Relaxed structures from a DFT study of the aqueous cleavage of the Si-H bond of Si(OSiH3)3-H (a cluster model of silicon's native oxide) by NH3; 3 further explicit waters

They can include metastable forms and fragments. Learned potentials proposed many of the starting structures.

The reactants' complex (19 H, 1 N, 6 O and 4 Si atoms, singlet), relaxed in B3LYP-D4 in a continuum of water:
30
pbc="F F F"
Si -2.342 0.343 1.058
O -1.048 -0.611 1.467
Si -0.067 -1.785 0.902
O -0.065 -1.716 -0.733
Si -0.537 -2.491 -2.122
O 1.426 -1.506 1.454
Si 3.005 -1.085 1.229
H -0.533 -3.098 1.359
N -1.675 2.033 -2.295
O 1.48 2.349 0.9
O 0.714 1.074 -1.363
O 0.499 1.264 3.247
H -2.917 -0.13 -0.222
H -1.886 1.743 0.926
H -3.347 0.237 2.14
H -1.416 -1.577 -2.884
H -1.266 -3.731 -1.768
H 0.672 -2.813 -2.913
H 3.392 -0.119 2.28
H 3.18 -0.48 -0.112
H 3.839 -2.305 1.339
H -2.101 2.707 -1.654
H -1.596 2.501 -3.202
H -2.352 1.276 -2.414
H 2.447 2.375 0.865
H 0.558 0.127 -1.208
H 1.204 1.865 0.076
H -0.168 1.427 -1.702
H 0.031 0.474 2.933
H 0.87 1.651 2.418

The products' complex (19 H, 1 N, 6 O and 4 Si atoms, singlet), relaxed in B3LYP-D4 in a continuum of water:
30
pbc="F F F"
Si 3.289 0.656 1.021
O 1.659 0.535 1.097
Si 0.307 -0.342 0.683
O 0.501 -1.559 -0.437
Si 0.612 -1.579 -2.081
O -0.215 0.817 -0.527
Si 0.319 2.339 -0.826
H -2.393 -2.295 -0.36
N 0.857 -1.715 2.032
O -1.047 -0.197 1.623
O -3.147 1.505 1.007
O -2.761 0.544 -1.548
H 3.673 2.042 1.374
H 3.773 0.337 -0.345
H 3.919 -0.288 1.98
H -0.697 -1.322 -2.727
H 1.601 -0.587 -2.566
H 1.07 -2.938 -2.46
H -0.533 2.902 -1.903
H 1.73 2.354 -1.288
H 0.207 3.212 0.371
H 0.95 -1.316 2.971
H 0.164 -2.465 2.099
H 1.748 -2.163 1.805
H -3.172 1.241 0.056
H -1.724 0.466 1.355
H -2.918 2.447 0.997
H -2.943 -2.779 -0.566
H -1.813 0.54 -1.275
H -3.016 -0.391 -1.564

An intermediate (19 H, 1 N, 6 O and 4 Si atoms, singlet), relaxed in B3LYP-D4 in a continuum of water:
30
pbc="F F F"
Si -0.921 -0.476 -2.166
O -0.797 0.387 -0.768
Si -0.108 0.077 0.717
O 0.673 -1.409 0.177
Si 0.482 -2.971 0.64
O -1.057 -0.687 1.846
Si -2.576 -1.069 2.323
H 1.184 0.659 1.135
N -0.876 1.852 1.278
O 2.262 1.896 -2.008
O 0.814 3.609 -0.395
O 2.929 -0.632 -1.148
H -1.537 -1.804 -1.931
H -1.801 0.305 -3.069
H 0.395 -0.657 -2.823
H -0.928 -3.42 0.52
H 1.323 -3.811 -0.25
H 0.921 -3.188 2.044
H -3.268 0.132 2.86
H -3.36 -1.6 1.18
H -2.486 -2.098 3.385
H -0.384 2.588 0.743
H -0.722 2.041 2.273
H -1.878 1.965 1.1
H 1.801 1.749 -2.847
H 2.494 0.989 -1.685
H 0.32 4.169 -1.011
H 1.311 2.978 -0.972
H 2.146 -0.972 -0.649
H 3.647 -0.599 -0.498

An intermediate (19 H, 1 N, 6 O and 4 Si atoms, singlet), relaxed in B3LYP-D4 in a continuum of water:
30
pbc="F F F"
Si 1.81 -2.074 1.492
O 0.621 -1.571 0.494
Si 0.455 -0.18 -0.524
O -0.707 0.579 0.562
Si -1.427 0.014 1.921
O 1.849 0.653 0.061
Si 1.981 1.997 0.976
H 0.103 0.764 -1.628
N 1.619 -1.114 -1.854
O -2.2 2.446 -0.695
O -1.046 -1.287 -1.363
O -3.057 0.27 -2.115
H 2.12 -1.104 2.572
H 3.069 -2.34 0.741
H 1.368 -3.345 2.121
H -2.239 -1.204 1.658
H -0.462 -0.294 3.006
H -2.342 1.079 2.409
H 3.42 2.366 1.042
H 1.235 3.144 0.391
H 1.498 1.798 2.368
H 1.123 -1.876 -2.325
H 2.465 -1.517 -1.442
H 1.926 -0.463 -2.582
H -1.639 3.027 -1.23
H -1.844 -0.739 -1.632
H -3.923 0.005 -1.769
H -2.839 1.119 -1.652
H -1.571 1.845 -0.218
H -1.367 -2 -0.787
